Relaxed structures from a DFT study of N on O's site in amorphous In-Ga-Zn oxide (In:Ga:Zn = 5:1:6)

They can include metastable forms and reference structures, such as a clean host or a free molecule. Learned potentials proposed many of the starting structures, and made any amorphous part.

A periodic cell (Ga6In30O90Zn36), relaxed in r2SCAN:
162
Lattice="12.7649 0 0 0 12.7649 0 0 0 12.7649" pbc="T T T"
Ga 4.998 0.033 0.03
In 9.304 10.552 0.013
In 11.356 0.251 0.057
O 12.152 7.503 0.079
O 3.474 4.332 0.218
O 3.327 0.862 0.339
Zn 7.141 8.301 0.4
O 7.201 10.398 0.492
Ga 1.718 12.661 0.58
O 8.553 6.91 0.734
O 5.251 7.026 0.708
Zn 10.284 7.782 0.664
O 9.372 12.538 0.743
Zn 3.431 7.748 0.853
Zn 9.102 2.374 1.025
O 0.12 4.78 1.117
O 11.136 2.037 1.304
O 9.634 4.304 1.279
O 3.954 9.69 1.468
Ga 11.391 3.859 1.717
Zn 2.168 4.408 1.713
Zn 6.528 1.376 1.815
O 2.251 6.505 1.847
O 10.111 9.521 1.786
O 5.357 12.477 1.819
In 0.193 6.968 2.045
O 0.657 9.218 1.962
O 12.07 12.287 2.034
In 5.913 10.488 2.333
O 2.212 12.238 2.296
O 6.844 5.4 2.375
O 6.828 8.55 2.45
O 10.886 6.626 2.499
Ga 5.892 6.964 2.455
O 8.191 1.652 2.604
In 8.88 5.784 2.631
In 3.571 1.021 2.668
Zn 8.869 12.473 2.658
O 2.335 2.769 2.77
In 11.898 10.438 2.922
Zn 5.906 3.989 3.038
In 2.582 10.256 3.021
O 5.314 2.224 3.082
Zn 8.644 9.172 3.143
In 11.787 1.214 3.259
O 7.801 11.002 3.43
O 11.682 3.378 3.498
Zn 2.765 6.701 3.753
O 4.746 6.924 3.819
O 4.53 10.575 4.094
O 9.955 0.508 4.215
O 0.306 7.198 4.234
O 8.785 7.463 4.225
O 8.904 4.225 4.265
O 0.851 10.663 4.299
O 2.674 8.57 4.384
Zn 8.689 2.086 4.496
In 10.925 7.434 4.486
O 11.008 9.568 4.543
O 2.408 5.024 4.662
O 3.57 0.922 4.779
O 0.431 1.168 4.828
In 2.205 2.764 4.899
Ga 10.65 4.003 4.89
O 5.771 4.162 4.93
Zn 0.912 8.843 5.143
In 4.627 8.515 5.229
Zn 7.316 11.119 5.343
In 5.457 1.986 5.362
O 11.357 5.553 5.434
Zn 0.672 5.467 5.527
Zn 0.671 12.128 5.538
Zn 7.5 4.527 5.637
Zn 4.197 5.048 5.649
In 4.168 11.885 5.812
O 6.111 12.635 5.799
O 6.629 9.129 5.896
O 7.505 2.366 6.077
O 10.451 2.629 6.1
Zn 9.87 12.657 6.066
O 0.783 3.487 6.226
Zn 12.305 1.956 6.402
O 3.889 3.087 6.4
In 8.279 7.846 6.397
O 8.961 10.879 6.423
O 4.161 6.773 6.467
O 10.392 7.951 6.598
In 11.082 9.992 6.65
O 11.721 12.09 6.584
O 2.188 11.958 6.788
O 7.551 5.943 6.906
O 4.168 9.958 6.867
O 0.424 9.209 7.025
Zn 11.174 6.289 7.287
O 0.357 5.854 7.515
In 2.304 9.958 7.843
In 5.983 9.395 7.943
O 9.339 0.302 8.009
Zn 10.419 3.262 8.006
In 7.704 1.704 8.107
O 4.279 0.626 8.188
O 10.019 5.141 8.214
In 0.961 3.921 8.288
Zn 0.431 7.604 8.32
Ga 2.401 0.165 8.432
O 12.105 2.417 8.378
O 8.108 8.858 8.391
In 4.112 2.778 8.509
In 3.833 6.544 8.471
In 8.611 11.054 8.608
Zn 11.38 12.529 8.553
O 6.294 3.419 8.696
O 2.926 4.646 8.7
In 7.849 4.949 8.713
O 10.723 10.582 8.736
O 2.288 8.031 8.765
O 2.032 1.938 8.857
O 5.27 7.883 9.006
O 6.501 11.035 9.052
O 8.89 3.058 9.227
O 11.581 7.449 9.437
O 2.767 11.311 9.38
O 0.387 12.584 9.354
Zn 5.322 12.487 9.5
O 6.885 0.933 9.927
Zn 10.339 6.077 9.919
Zn 8.128 8.082 10.205
In 0.243 1.71 10.331
O 8.4 6.167 10.316
In 11.165 9.321 10.315
Zn 1.18 11.278 10.525
O 0.753 3.778 10.577
O 4.424 5.962 10.645
O 0.504 9.412 10.645
O 4.296 2.917 10.652
Zn 1.89 8 10.688
O 8.583 11.39 10.822
O 10.973 1.241 10.918
In 6.533 2.784 10.941
Zn 10.023 2.948 10.898
In 2.808 4.63 10.896
Zn 4.98 7.812 10.923
Zn 8.553 0.465 11.209
Zn 6.74 10.605 11.246
O 1.531 6.256 11.295
O 6.649 8.645 11.313
O 10.621 4.779 11.382
O 9.596 8.733 11.537
O 4.964 11.58 11.468
In 12.549 5.424 11.842
O 3.359 8.533 11.796
O 8.518 2.205 11.95
O 6.842 4.478 12.053
O 11.419 10.859 12.131
O 0.57 0.841 12.321
Zn 8.549 5.369 12.255
Zn 3.652 10.331 12.344
Zn 5.242 5.404 12.412
O 1.799 11.054 12.409
Zn 3.989 2.571 12.549
O 5.847 1.672 12.739
In 0.208 9.569 12.751

A periodic cell (Ga6In30O90Zn36), relaxed in r2SCAN:
162
Lattice="12.7649 0 0 0 12.7649 0 0 0 12.7649" pbc="T T T"
In 11.33 0.28 0.034
Zn 4.124 2.683 0.003
In 9.282 10.555 0.006
O 12.133 7.536 0.065
O 3.4 0.874 0.189
O 3.396 4.433 0.224
Zn 7.11 8.271 0.428
O 7.177 10.364 0.512
Ga 1.788 12.688 0.502
Zn 10.259 7.789 0.648
O 8.537 6.893 0.732
O 9.304 12.572 0.721
O 5.274 7.003 0.767
Zn 3.442 7.715 0.873
Zn 9.08 2.427 1.057
O 0.104 4.801 1.109
O 11.108 2.044 1.318
O 9.647 4.331 1.298
O 3.939 9.671 1.467
Zn 6.569 1.308 1.626
Ga 11.399 3.861 1.722
Zn 2.125 4.422 1.725
O 5.042 2.534 1.841
O 10.086 9.532 1.784
O 5.307 12.484 1.817
O 2.227 6.526 1.864
O 0.648 9.247 1.948
In 0.179 6.996 2.025
O 11.978 12.298 2.046
O 2.235 12.281 2.236
In 5.905 10.5 2.331
O 10.889 6.664 2.501
Ga 5.898 6.955 2.52
O 6.802 8.556 2.502
In 3.591 1.087 2.562
O 8.086 1.691 2.629
O 6.877 5.424 2.608
In 8.902 5.804 2.64
Zn 8.852 12.509 2.663
O 2.267 2.767 2.766
Zn 5.826 3.912 2.795
In 11.88 10.448 2.913
In 2.571 10.276 2.99
Zn 8.626 9.179 3.137
In 11.795 1.227 3.266
O 7.798 11.022 3.436
O 11.694 3.389 3.506
Zn 2.717 6.723 3.767
O 4.712 6.875 3.853
O 4.52 10.58 4.061
O 9.93 0.549 4.217
O 0.331 7.203 4.227
O 8.807 7.481 4.231
O 8.92 4.204 4.269
O 0.867 10.694 4.27
O 2.678 8.593 4.398
Zn 8.669 2.111 4.506
In 10.946 7.444 4.494
O 11.064 9.571 4.564
O 3.773 1.05 4.662
O 5.705 3.866 4.706
O 2.43 5.013 4.654
O 0.456 1.176 4.831
In 2.235 2.779 4.883
Ga 10.658 4.005 4.904
Zn 0.896 8.874 5.123
In 4.625 8.478 5.239
O 11.38 5.557 5.433
Zn 7.348 11.093 5.356
Zn 7.382 4.524 5.47
Zn 0.689 5.457 5.529
Zn 0.659 12.128 5.539
Zn 4.248 5 5.577
In 5.472 1.927 5.7
In 4.175 11.864 5.727
O 6.635 9.109 5.877
O 6.118 12.591 5.857
O 7.527 2.37 6.145
O 10.484 2.636 6.117
Zn 9.896 12.666 6.066
O 0.839 3.485 6.238
Zn 12.338 1.971 6.411
In 8.281 7.813 6.386
O 3.92 3.13 6.509
O 4.236 6.695 6.469
O 8.972 10.892 6.45
O 10.395 7.96 6.6
O 11.737 12.085 6.591
In 11.071 10.003 6.674
O 2.248 12.017 6.721
O 7.496 5.892 6.794
O 4.179 9.947 6.832
O 0.435 9.228 7.021
Zn 11.208 6.314 7.289
O 0.385 5.861 7.513
In 2.324 9.959 7.804
In 6.002 9.388 7.921
O 9.418 0.296 8.017
Zn 10.469 3.316 8.005
In 7.814 1.695 8.147
O 4.317 0.686 8.163
O 9.996 5.188 8.166
In 0.991 3.933 8.305
Zn 0.443 7.614 8.322
Ga 2.438 0.188 8.398
O 12.146 2.452 8.377
O 8.108 8.824 8.386
In 3.844 6.525 8.468
In 4.143 2.809 8.644
In 7.844 4.954 8.635
Zn 11.382 12.564 8.594
O 6.297 3.459 8.747
O 2.303 8.034 8.744
In 8.62 11.083 8.663
O 2.939 4.643 8.766
O 10.719 10.59 8.764
O 2.082 1.944 8.913
O 5.239 7.909 8.997
O 6.512 11.03 9.014
O 8.931 3.101 9.212
O 2.789 11.321 9.316
O 0.427 12.597 9.311
O 11.573 7.43 9.421
Zn 5.355 12.49 9.45
O 6.885 0.949 9.849
Zn 10.305 6.062 9.908
Zn 8.12 8.048 10.205
In 0.313 1.714 10.346
O 8.354 6.119 10.305
In 11.16 9.296 10.312
Zn 1.202 11.273 10.469
O 0.766 3.792 10.588
O 4.443 5.951 10.649
O 0.497 9.424 10.626
Zn 1.884 8.014 10.669
O 4.372 2.91 10.812
O 11.078 1.252 10.886
In 6.577 2.793 10.941
Zn 10.067 2.894 10.867
Zn 4.97 7.808 10.909
O 8.492 11.41 10.88
In 2.793 4.648 10.951
Zn 6.702 10.547 11.246
O 1.493 6.278 11.255
O 6.647 8.596 11.326
O 10.61 4.78 11.368
O 4.915 11.451 11.415
O 9.583 8.726 11.526
Zn 8.166 0.426 11.561
In 12.528 5.435 11.826
O 3.349 8.475 11.81
O 8.591 2.282 11.956
O 11.391 10.876 12.135
O 6.815 4.407 12.21
O 0.574 0.868 12.349
Zn 8.543 5.323 12.26
Zn 3.626 10.274 12.34
Zn 5.237 5.419 12.411
O 1.801 11.059 12.363
O 6.339 1.113 12.453
In 0.194 9.602 12.736
Ga 4.992 12.693 12.728

A periodic cell (Ga6In30NO89Zn36, charge +1), relaxed in r2SCAN:
162
Lattice="12.7649 0 0 0 12.7649 0 0 0 12.7649" pbc="T T T"
In 11.31 0.23 0.021
In 9.242 10.501 0.042
O 3.365 0.827 0.098
O 12.089 7.496 0.074
O 3.357 4.433 0.17
Zn 7.039 8.204 0.486
Ga 1.774 12.671 0.5
O 7.163 10.277 0.557
Zn 10.191 7.714 0.709
O 9.268 12.551 0.698
O 5.271 6.928 0.838
O 8.432 6.804 0.859
Zn 9.072 2.321 1.019
Zn 3.427 7.667 0.969
O 0.059 4.781 1.113
O 11.072 2.031 1.278
O 9.534 4.281 1.313
O 3.888 9.597 1.543
Zn 6.531 1.165 1.622
Zn 6.194 3.961 1.635
O 5.048 2.471 1.675
Ga 11.328 3.856 1.702
Zn 2.152 4.457 1.74
O 10.044 9.474 1.83
O 5.243 12.428 1.8
O 2.166 6.495 1.889
In 0.107 6.953 2.023
O 0.607 9.219 1.951
O 11.901 12.274 2.036
O 2.236 12.32 2.239
In 5.88 10.456 2.334
O 10.816 6.576 2.528
In 3.607 1.117 2.56
O 8.051 1.638 2.579
Ga 5.83 6.872 2.624
O 6.729 8.488 2.579
Zn 8.843 12.465 2.667
O 2.357 2.834 2.796
In 8.796 5.725 2.767
In 11.829 10.419 2.9
N 6.653 5.197 2.991
In 2.511 10.294 3.003
Zn 8.557 9.105 3.144
In 11.773 1.21 3.255
O 7.791 10.977 3.433
O 11.679 3.366 3.468
Zn 2.523 6.863 3.808
O 4.533 6.99 3.844
O 4.506 10.567 4.046
O 9.883 0.555 4.223
O 0.327 7.185 4.21
O 0.811 10.757 4.223
O 8.99 4.137 4.331
O 6.123 4.63 4.264
O 8.788 7.45 4.293
Zn 8.621 2.119 4.422
In 10.926 7.391 4.516
O 2.584 8.699 4.507
O 11.188 9.494 4.614
O 3.822 1.065 4.673
O 2.477 5.132 4.713
O 0.415 1.174 4.799
In 2.436 2.953 4.894
Ga 10.731 3.955 4.926
Zn 0.753 8.949 5.117
In 4.595 8.582 5.222
Zn 4.446 5.314 5.298
Zn 7.385 11.01 5.362
O 11.41 5.526 5.471
Zn 0.619 12.154 5.519
Zn 7.524 4.498 5.61
Zn 0.715 5.468 5.579
In 4.139 11.84 5.682
In 5.467 1.714 5.902
O 6.649 9.106 5.898
O 6.142 12.459 5.882
O 7.46 2.428 6.1
Zn 9.909 12.658 6.065
O 10.552 2.626 6.175
O 0.961 3.468 6.246
O 4.261 3.386 6.274
Zn 12.42 1.978 6.396
In 8.282 7.805 6.441
O 4.439 6.831 6.498
O 9.003 10.841 6.473
O 10.391 7.939 6.631
O 11.729 12.072 6.623
In 11.069 9.988 6.719
O 2.225 12.043 6.686
O 4.179 10.006 6.833
O 7.556 5.879 6.913
O 0.408 9.262 7.053
Zn 11.202 6.306 7.319
O 0.382 5.861 7.548
O 4.434 0.875 7.849
In 2.333 9.971 7.806
In 5.993 9.365 7.922
O 9.404 0.279 8
Zn 10.553 3.336 8.03
In 7.886 1.728 8.137
Ga 2.37 0.234 8.329
In 1.014 3.945 8.314
O 10.052 5.194 8.275
Zn 0.381 7.64 8.343
O 12.218 2.441 8.386
In 3.827 6.602 8.42
O 8.064 8.758 8.457
In 4.219 2.937 8.559
Zn 11.405 12.555 8.609
O 2.98 4.687 8.697
In 7.916 4.945 8.73
O 2.236 8.048 8.724
In 8.617 11.068 8.677
O 2.199 1.99 8.837
O 6.357 3.479 8.83
O 10.71 10.603 8.814
O 6.509 11.03 8.985
O 4.94 8.174 9.086
Zn 5.453 12.57 9.067
O 9.003 3.085 9.206
O 2.874 11.426 9.253
O 0.501 12.624 9.292
O 11.535 7.456 9.47
O 6.89 0.94 9.784
Zn 10.33 6.063 10.018
Zn 8.125 7.991 10.287
In 0.319 1.705 10.361
In 11.132 9.312 10.37
O 8.351 6.032 10.471
Zn 1.307 11.277 10.457
O 0.814 3.75 10.586
O 4.486 5.959 10.594
O 0.5 9.46 10.617
Zn 1.865 8.028 10.656
O 11.072 1.185 10.848
O 4.386 2.928 10.768
Zn 10.085 2.844 10.87
In 2.801 4.669 10.89
O 8.454 11.334 10.895
In 6.54 2.724 10.989
Zn 4.9 7.858 10.956
O 1.453 6.259 11.121
Zn 6.651 10.494 11.256
O 10.641 4.712 11.421
O 6.625 8.527 11.365
Zn 8.136 0.361 11.549
O 4.875 11.281 11.515
O 9.569 8.653 11.596
In 12.554 5.407 11.843
O 8.541 2.277 11.907
O 3.268 8.39 11.901
O 11.349 10.818 12.162
O 0.547 0.843 12.35
Zn 5.157 5.465 12.338
O 6.358 0.986 12.409
Zn 8.591 5.234 12.376
Zn 3.586 10.193 12.437
O 1.783 11.036 12.379
O 6.708 4.299 12.508
Zn 3.981 2.639 12.695
In 0.193 9.563 12.733
Ga 4.948 12.633 12.687

A periodic cell (Ga6In30NO89Zn36, charge +1), relaxed in HSE06:
162
Lattice="12.7649 0 0 0 12.7649 0 0 0 12.7649" pbc="T T T"
In 11.296 0.222 0.045
In 9.24 10.5 0.031
O 3.354 0.827 0.088
O 12.099 7.477 0.085
O 3.343 4.425 0.151
Zn 7.028 8.204 0.494
Ga 1.774 12.676 0.502
O 7.175 10.267 0.572
Zn 10.197 7.715 0.716
O 9.255 12.543 0.68
O 8.432 6.812 0.867
O 5.257 6.92 0.854
Zn 9.066 2.333 1.022
Zn 3.423 7.671 0.986
O 0.056 4.765 1.118
O 11.058 2.024 1.288
O 9.537 4.293 1.306
Zn 6.511 1.16 1.605
Zn 6.174 3.972 1.649
O 3.872 9.6 1.567
O 5.039 2.47 1.678
Ga 11.32 3.849 1.702
Zn 2.154 4.458 1.734
O 10.045 9.477 1.82
O 5.232 12.424 1.794
O 2.152 6.496 1.898
O 0.579 9.213 1.948
In 0.1 6.956 2.032
O 11.842 12.261 2.059
O 2.245 12.339 2.238
In 5.873 10.465 2.341
O 10.813 6.573 2.533
In 3.601 1.131 2.579
O 8.032 1.637 2.563
Ga 5.83 6.883 2.634
O 6.711 8.501 2.577
Zn 8.825 12.464 2.658
O 2.406 2.87 2.84
In 8.794 5.73 2.76
In 11.826 10.408 2.903
N 6.662 5.216 2.998
In 2.522 10.312 3.02
Zn 8.547 9.104 3.125
In 11.719 1.201 3.261
O 7.782 10.97 3.423
O 11.659 3.356 3.46
Zn 2.528 6.88 3.809
O 4.548 7.011 3.866
O 4.493 10.583 4.054
O 9.846 0.556 4.232
O 0.319 7.185 4.196
O 0.815 10.752 4.197
O 8.995 4.142 4.318
O 6.159 4.677 4.257
O 8.791 7.454 4.289
Zn 8.61 2.127 4.405
In 10.922 7.388 4.508
O 2.588 8.712 4.511
O 11.217 9.476 4.616
O 3.853 1.087 4.676
O 0.325 1.121 4.786
O 2.499 5.186 4.758
In 2.562 3.037 4.918
Ga 10.73 3.968 4.912
Zn 0.743 8.948 5.097
In 4.586 8.604 5.229
Zn 4.488 5.37 5.322
Zn 7.378 10.991 5.358
O 11.418 5.532 5.456
Zn 0.608 12.134 5.505
Zn 7.543 4.505 5.612
Zn 0.721 5.46 5.59
In 4.146 11.868 5.684
O 6.146 12.451 5.811
In 5.513 1.725 5.886
O 6.64 9.091 5.912
O 7.489 2.432 6.114
Zn 9.908 12.607 6.053
O 10.581 2.662 6.176
O 1.031 3.445 6.231
O 4.33 3.434 6.221
Zn 12.441 2.019 6.355
In 8.274 7.801 6.439
O 4.469 6.876 6.537
O 9.005 10.806 6.471
O 10.377 7.929 6.618
O 11.721 12.008 6.625
In 11.068 9.951 6.722
O 2.224 12.067 6.68
O 4.174 10.031 6.828
O 7.587 5.877 6.926
O 0.423 9.24 7.046
Zn 11.198 6.295 7.304
O 0.377 5.814 7.555
O 4.702 1.024 7.779
In 2.347 9.92 7.798
In 5.985 9.352 7.922
O 9.393 0.253 7.989
Zn 10.597 3.352 8.027
In 7.926 1.748 8.138
In 1.064 3.904 8.3
O 10.063 5.198 8.283
Zn 0.388 7.602 8.332
Ga 2.143 0.169 8.352
O 12.259 2.446 8.384
In 3.835 6.607 8.439
O 8.042 8.74 8.457
In 4.26 2.933 8.553
Zn 11.36 12.521 8.576
O 3.015 4.665 8.683
In 7.951 4.946 8.737
O 2.227 8.021 8.735
In 8.613 11.037 8.67
O 2.262 1.93 8.77
O 10.693 10.57 8.817
O 6.397 3.517 8.88
O 6.521 11.04 8.919
Zn 5.587 12.637 8.97
O 4.877 8.234 9.092
O 9.048 3.088 9.189
O 2.754 11.39 9.234
O 0.43 12.64 9.326
O 11.53 7.463 9.442
O 6.973 0.969 9.8
Zn 10.358 6.052 10.024
Zn 8.119 7.983 10.299
In 0.256 1.72 10.398
In 11.127 9.289 10.365
O 8.374 6.025 10.477
Zn 1.252 11.248 10.489
O 0.865 3.704 10.577
O 4.465 5.981 10.583
Zn 1.848 8.004 10.671
O 0.472 9.432 10.657
O 4.398 2.939 10.76
O 11.047 1.206 10.901
Zn 10.061 2.865 10.892
In 2.816 4.651 10.871
O 8.428 11.317 10.89
In 6.542 2.736 10.991
Zn 4.875 7.887 10.955
O 1.441 6.216 11.072
Zn 6.64 10.486 11.302
O 10.7 4.708 11.409
O 6.615 8.516 11.37
Zn 8.128 0.367 11.54
O 9.577 8.656 11.594
O 4.861 11.247 11.563
O 8.514 2.302 11.918
In 12.585 5.382 11.865
O 3.243 8.382 11.919
O 11.339 10.821 12.161
Zn 5.13 5.474 12.332
O 0.526 0.822 12.357
O 6.33 0.987 12.392
Zn 8.542 5.25 12.387
O 1.749 11.032 12.403
O 6.677 4.308 12.516
Zn 3.545 10.183 12.463
Zn 3.992 2.634 12.686
Ga 4.93 12.631 12.686
In 0.153 9.561 12.752

A periodic cell (Ga6In30O90Zn36), relaxed in HSE06:
162
Lattice="12.7649 0 0 0 12.7649 0 0 0 12.7649" pbc="T T T"
In 11.341 0.291 0.057
O 12.145 7.538 0.08
O 3.405 0.873 0.182
O 3.378 4.427 0.204
Zn 7.108 8.273 0.431
O 7.203 10.356 0.524
Ga 1.8 12.687 0.493
O 8.543 6.897 0.734
Zn 10.268 7.798 0.659
O 9.31 12.573 0.711
O 5.268 6.992 0.776
Zn 3.446 7.721 0.883
Zn 9.087 2.433 1.062
O 0.098 4.791 1.115
O 11.11 2.04 1.347
O 9.659 4.33 1.321
O 3.936 9.678 1.471
Zn 6.553 1.308 1.613
Ga 11.4 3.854 1.742
Zn 2.116 4.419 1.713
O 5.038 2.538 1.844
O 10.089 9.542 1.784
O 5.307 12.477 1.805
O 2.212 6.529 1.866
O 0.637 9.258 1.94
In 0.176 7.009 2.027
O 11.942 12.301 2.085
O 2.255 12.285 2.222
In 5.903 10.502 2.326
O 10.887 6.664 2.503
Ga 5.898 6.954 2.525
O 6.786 8.559 2.495
In 3.591 1.093 2.558
O 8.071 1.686 2.617
O 6.88 5.429 2.613
In 8.902 5.804 2.631
Zn 8.847 12.512 2.658
O 2.282 2.771 2.775
Zn 5.831 3.909 2.817
In 11.894 10.449 2.915
In 2.583 10.282 2.99
Zn 8.611 9.177 3.113
In 11.773 1.226 3.293
O 7.786 11.022 3.433
O 11.689 3.383 3.52
Zn 2.717 6.72 3.766
O 4.714 6.885 3.855
O 4.515 10.585 4.048
O 9.911 0.56 4.228
O 0.328 7.195 4.213
O 8.811 7.486 4.223
O 8.916 4.198 4.276
O 0.892 10.709 4.252
O 2.681 8.596 4.395
Zn 8.649 2.115 4.497
In 10.942 7.435 4.486
O 11.136 9.543 4.568
O 3.776 1.065 4.652
O 5.71 3.85 4.722
O 2.441 5.009 4.661
O 0.439 1.175 4.837
In 2.25 2.779 4.876
Ga 10.651 4.011 4.906
Zn 0.883 8.884 5.093
In 4.61 8.459 5.253
O 11.379 5.56 5.425
Zn 7.334 11.085 5.353
Zn 7.382 4.52 5.479
Zn 0.693 5.447 5.533
Zn 0.668 12.128 5.54
Zn 4.242 4.984 5.601
In 5.471 1.914 5.712
In 4.165 11.853 5.698
O 6.088 12.584 5.844
O 6.618 9.086 5.883
O 10.5 2.654 6.126
Zn 9.899 12.639 6.063
O 7.52 2.338 6.16
O 0.885 3.479 6.245
Zn 12.353 2.007 6.411
In 8.27 7.806 6.379
O 8.967 10.877 6.44
O 3.944 3.112 6.53
O 4.245 6.685 6.488
O 10.375 7.956 6.579
O 11.733 12.036 6.577
In 11.066 9.976 6.666
O 2.272 12.035 6.715
O 7.513 5.887 6.804
O 4.169 9.944 6.818
O 0.452 9.228 7.007
Zn 11.201 6.316 7.281
O 0.381 5.844 7.511
In 2.327 9.952 7.795
In 5.998 9.389 7.913
O 9.418 0.272 8.017
Zn 10.49 3.332 8.007
O 4.336 0.7 8.203
In 7.851 1.7 8.155
O 9.995 5.194 8.167
In 1.01 3.929 8.311
Zn 0.452 7.606 8.299
Ga 2.476 0.19 8.395
O 12.171 2.487 8.384
O 8.091 8.816 8.374
In 3.835 6.536 8.477
In 7.861 4.949 8.638
Zn 11.384 12.508 8.564
In 4.152 2.812 8.657
O 2.297 8.037 8.748
In 8.619 11.066 8.652
O 6.318 3.472 8.768
O 2.948 4.642 8.764
O 10.702 10.553 8.753
O 2.088 1.926 8.919
O 5.193 7.951 8.995
O 6.527 11.036 8.968
O 8.954 3.105 9.204
O 2.744 11.314 9.299
O 0.381 12.605 9.337
O 11.562 7.443 9.376
Zn 5.411 12.504 9.447
O 6.919 0.967 9.845
Zn 10.32 6.061 9.906
Zn 8.113 8.053 10.2
In 0.301 1.712 10.348
O 8.362 6.124 10.292
In 11.161 9.276 10.298
Zn 1.171 11.275 10.468
O 0.789 3.772 10.599
O 4.418 5.97 10.639
O 0.473 9.42 10.647
Zn 1.871 8.011 10.675
O 4.384 2.926 10.806
O 11.09 1.3 10.949
In 6.579 2.797 10.937
Zn 10.059 2.916 10.89
In 2.788 4.652 10.941
Zn 4.953 7.83 10.904
O 8.483 11.406 10.877
O 1.465 6.261 11.211
O 6.644 8.591 11.327
Zn 6.711 10.542 11.276
O 10.636 4.8 11.367
O 4.923 11.439 11.43
O 9.597 8.739 11.52
Zn 8.178 0.434 11.563
In 12.545 5.403 11.844
O 3.331 8.472 11.819
O 8.574 2.3 11.964
O 6.794 4.418 12.187
Zn 8.499 5.358 12.241
O 11.394 10.894 12.154
Zn 3.608 10.271 12.342
O 0.578 0.861 12.359
O 6.326 1.119 12.439
Zn 5.212 5.423 12.396
O 1.79 11.059 12.361
In 0.174 9.612 12.741
Ga 4.991 12.694 12.724
Zn 4.126 2.683 12.76
In 9.299 10.565 12.764

A periodic cell (Ga6In30NO89Zn36, net moment 1 μB), relaxed in r2SCAN:
162
Lattice="12.7649 0 0 0 12.7649 0 0 0 12.7649" pbc="T T T"
In 11.326 0.277 0.032
Zn 4.11 2.674 0.005
In 9.28 10.554 0.005
O 12.128 7.531 0.068
O 3.389 0.864 0.176
O 3.405 4.434 0.229
Zn 7.106 8.278 0.421
O 7.174 10.37 0.506
Ga 1.78 12.684 0.495
Zn 10.253 7.79 0.645
O 8.53 6.894 0.717
O 5.268 7.035 0.742
O 9.301 12.571 0.716
Zn 3.428 7.723 0.867
Zn 9.078 2.437 1.06
O 0.112 4.801 1.111
O 11.111 2.035 1.322
O 9.674 4.33 1.289
O 3.927 9.674 1.466
Zn 6.561 1.289 1.635
Ga 11.415 3.848 1.723
Zn 2.13 4.426 1.729
O 5.016 2.493 1.848
O 10.079 9.529 1.785
O 5.293 12.473 1.811
O 2.227 6.529 1.867
O 0.642 9.243 1.948
In 0.177 6.994 2.027
O 11.967 12.292 2.046
O 2.217 12.277 2.232
In 5.9 10.503 2.33
N 6.863 5.384 2.533
O 10.882 6.671 2.505
Ga 5.883 6.971 2.507
O 6.791 8.573 2.499
In 3.57 1.073 2.567
O 8.084 1.684 2.622
In 8.919 5.793 2.642
Zn 8.857 12.507 2.66
O 2.256 2.766 2.765
Zn 5.813 3.885 2.757
In 11.874 10.444 2.912
In 2.565 10.275 2.993
Zn 8.616 9.178 3.138
In 11.8 1.22 3.269
O 7.798 11.027 3.436
O 11.703 3.382 3.509
Zn 2.714 6.732 3.772
O 4.708 6.902 3.853
O 4.512 10.588 4.063
O 9.93 0.55 4.217
O 0.328 7.202 4.227
O 8.806 7.492 4.242
O 8.93 4.185 4.29
O 0.862 10.696 4.269
O 2.671 8.598 4.407
Zn 8.671 2.111 4.495
In 10.943 7.446 4.501
O 11.069 9.571 4.57
O 3.765 1.053 4.666
O 5.713 3.875 4.684
O 2.433 5.016 4.65
O 0.461 1.174 4.833
In 2.234 2.783 4.88
Ga 10.671 3.994 4.914
Zn 0.887 8.878 5.124
In 4.623 8.492 5.243
O 11.384 5.554 5.432
Zn 7.35 11.096 5.356
Zn 7.396 4.487 5.503
Zn 0.692 5.458 5.529
Zn 0.657 12.125 5.542
Zn 4.255 5.008 5.569
In 5.473 1.929 5.688
In 4.175 11.869 5.734
O 6.636 9.116 5.88
O 6.119 12.598 5.85
O 7.525 2.377 6.145
O 10.496 2.624 6.127
Zn 9.898 12.677 6.069
O 0.843 3.485 6.241
Zn 12.349 1.963 6.42
In 8.279 7.812 6.387
O 3.936 3.141 6.504
O 4.238 6.698 6.466
O 8.973 10.901 6.451
O 10.396 7.96 6.606
O 11.736 12.092 6.596
In 11.068 10.007 6.677
O 2.245 12.017 6.723
O 7.494 5.887 6.797
O 4.18 9.954 6.837
O 0.431 9.233 7.023
Zn 11.209 6.312 7.287
O 0.387 5.862 7.512
In 2.323 9.96 7.806
In 6.004 9.39 7.925
O 9.414 0.304 8.02
Zn 10.471 3.311 8.009
O 4.316 0.686 8.159
In 7.807 1.697 8.153
O 9.998 5.184 8.163
In 0.993 3.936 8.307
Zn 0.44 7.617 8.318
Ga 2.436 0.189 8.4
O 12.152 2.455 8.384
O 8.109 8.826 8.384
In 3.846 6.525 8.465
In 4.146 2.81 8.642
In 7.846 4.954 8.64
Zn 11.379 12.57 8.601
O 2.302 8.033 8.74
In 8.619 11.089 8.662
O 6.298 3.46 8.752
O 2.942 4.643 8.767
O 10.717 10.595 8.766
O 2.085 1.947 8.912
O 5.236 7.912 8.997
O 6.512 11.038 9.008
O 8.931 3.102 9.213
O 2.789 11.322 9.318
O 0.429 12.6 9.312
O 11.574 7.433 9.42
Zn 5.349 12.491 9.453
O 6.878 0.952 9.855
Zn 10.31 6.062 9.903
Zn 8.121 8.052 10.203
In 0.313 1.716 10.348
O 8.359 6.123 10.301
In 11.158 9.297 10.31
Zn 1.2 11.27 10.466
O 0.77 3.793 10.593
O 4.444 5.953 10.648
O 0.494 9.422 10.624
Zn 1.881 8.011 10.664
O 4.371 2.911 10.815
O 11.076 1.248 10.882
Zn 10.066 2.891 10.867
Zn 4.968 7.812 10.91
O 8.494 11.414 10.878
In 6.574 2.795 10.951
In 2.796 4.65 10.954
Zn 6.702 10.553 11.242
O 1.495 6.279 11.263
O 6.647 8.603 11.316
O 10.611 4.779 11.362
O 4.913 11.453 11.409
O 9.584 8.726 11.526
Zn 8.164 0.426 11.568
In 12.528 5.435 11.828
O 3.343 8.481 11.803
O 8.588 2.286 11.959
O 11.389 10.873 12.135
O 6.817 4.418 12.214
Zn 8.553 5.326 12.247
O 0.568 0.87 12.349
Zn 3.623 10.278 12.337
Zn 5.234 5.426 12.412
O 1.794 11.056 12.36
O 6.338 1.112 12.458
In 0.192 9.597 12.734
Ga 4.986 12.693 12.723
